Relaxed point defects in La12ZrPd12Sn11 (Amm2)

Each is one defect in a periodic cell, named by the atoms that it adds and removes. Nearby atoms may have rearranged, and its site needn't be the most stable one. Unless it was free, the lattice is the bulk crystal's, which may come from another functional.

One interstitial H atom (HLa24Pd24Sn22Zr2), relaxed in r2SCAN with the lattice free:
73
Lattice="0 -13.4088 7.7406 0 0 -15.4812 8.4051 0 15.4811" pbc="T T T"
Sn 0.002 -0.003 -13.613
Pd 0.002 -2.216 -11.602
La 2.11 -0.003 -10.922
Sn 0.002 -6.671 -9.732
Sn 0.002 -1.665 -8.682
Zr 0.002 -11.866 -8.625
Pd 0.002 -9.15 -7.791
Pd 0.002 -4.48 -7.756
Pd 2.105 -0.003 -7.776
La 2.098 -6.727 -7.109
La 2.099 -2.788 -6.139
Sn 0.002 -0.003 -5.878
Sn 4.205 -0.003 -5.872
Sn 0.002 -5.084 -4.872
Sn 0.002 -8.346 -4.845
Pd 0.002 -11.198 -3.861
Pd 2.11 -6.723 -3.888
Pd 4.205 -2.254 -3.91
Pd 0.002 -2.302 -3.776
La 2.099 -0.003 -3.26
La 6.311 -0.003 -3.26
La 2.099 -9.498 -2.266
La 2.108 -3.989 -2.316
H 0.002 -0.003 -2.151
Sn 0.002 -6.743 -1.991
Sn 4.205 -6.747 -1.966
Sn 4.205 -1.736 -0.982
Sn 0.002 -11.749 -0.941
Sn 4.205 -11.741 -0.938
Zr 0.002 -1.547 -0.885
Pd 0.002 -4.264 -0.05
Pd 0.002 -8.934 -0.015
Pd 4.205 -8.932 -0.004
Pd 4.205 -4.496 0.004
Pd 2.147 -0.003 0.003
Pd 6.263 -0.003 0.003
La 2.098 -6.687 0.631
La 6.311 -6.687 0.631
La 2.099 -10.626 1.601
La 2.145 -2.795 1.655
La 6.265 -2.795 1.655
Sn 4.205 -0.003 1.981
Sn 0.002 -8.33 2.869
Sn 4.205 -8.334 2.86
Sn 0.002 -5.068 2.896
Sn 4.205 -5.074 2.918
Pd 4.205 -11.16 3.83
Pd 2.11 -6.691 3.852
Pd 6.299 -6.691 3.852
Pd 4.205 -2.257 3.904
Pd 0.002 -11.112 3.964
La 6.3 -0.003 4.559
La 2.108 -9.424 5.425
La 6.301 -9.424 5.425
La 2.099 -3.916 5.475
La 6.311 -3.916 5.475
Sn 4.205 -6.667 5.775
Sn 4.205 -11.678 6.759
Sn 4.205 -1.673 6.803
Pd 4.205 -8.918 7.744
Pd 4.205 -4.482 7.736
Pd 6.304 -0.003 7.705
La 6.311 -6.727 8.372
La 6.31 -2.788 9.342
La 2.145 -10.619 9.395
La 6.265 -10.619 9.395
Sn 4.205 -5.08 10.601
Sn 4.205 -8.34 10.659
Pd 4.205 -11.157 11.645
Pd 6.299 -6.723 11.593
La 6.311 -9.498 13.215
La 6.301 -3.989 13.165
La 6.31 -10.626 17.082
